Crystal record: KRbSn2S3 (R-3m)

This crystal was derived from CsRbSn2O3 (R-3m; itself a constructed crystal) by replacing Cs by K, then replacing O by S.

The geometry is from HSE06 (VASP, 520 eV cutoff) under symmetry constraints. Values from r2SCAN (VASP) and the machine-learned potential MACE-MPA-0 follow a separate relaxation.

Computing times, on virtual CPUs of a shared Intel Xeon server
Method | k-points | One run
HSE06 (VASP) | 3×3×3 | 3.4 min on 6 CPUs
r2SCAN (VASP) | 5×5×5 | 4.1 min on 1 CPU
SCAN (VASP) | 5×5×5 | 4.6 min on 1 CPU
TASK (VASP) | 5×5×5 | 20 min on 1 CPU
r2SCAN0 (VASP) | 3×3×3 | 68 s on 12 CPUs
MACE-MPA-0 | n/a | under 1 s on 1 CPU
One run is the wall time to compute the 7-atom cell from scratch, at fixed geometry with those k-points, plus any analysis of its bands, orbitals and charges, which differs between methods. Semilocal runs correct the energies, forces and stresses of HSE06 (VASP) for a coarse k-mesh, and a single run's time leaves them out.

A machine-learned potential finds that this structure, once disturbed, distorts and gains at least 32 meV per atom. The formation energy's elemental references include the S8 molecule. The HSE06 k-mesh is coarse, which can put its gap about 0.05 eV off.

The crystal is trigonal (R-3m). Its primitive cell in POSCAR format:
KRbSn2S3
1.0
2.1655 5.1277 -3.7508
-4.331 5.1277 0
2.1655 5.1277 3.7508
S Rb Sn K
3 1 2 1
Direct
0 0 0.5
0.5 0 0
0 0.5 0
0.5 0.5 0.5
0.2499 0.2499 0.2499
0.7501 0.7501 0.7501
0 0 0

At 0 K, MACE-MPA-0 finds it unstable, with imaginary vibration at the zone centre (down to 85i cm⁻¹).

Property | Method and value
Band gap (eV) | HSE06 gives 1.14, r2SCAN gives 0.91
Formation energy (eV/atom) | HSE06 gives −0.753, r2SCAN gives −0.852, MACE-MPA-0 gives −0.727
Volume per atom (Å³) | HSE06 gives 35.70, r2SCAN gives 35.17, MACE-MPA-0 gives 36.75
Bulk modulus (GPa) | MACE-MPA-0 gives 18
Harmonic-mean electron mass (m_e) | HSE06 gives 0.265, r2SCAN gives 0.264

In HSE06 the gap is direct; the valence edge is mainly S p, Sn p and Sn s; the conduction edge is mainly Sn p and Sn s. r2SCAN0 typically makes a semiconductor's gap 0.7 eV too wide. The hybrid r2SCAN0 in the program VASP disagrees on the band gap, giving 1.92 eV. TASK in the program VASP disagrees on the band gap, giving 1.72 eV.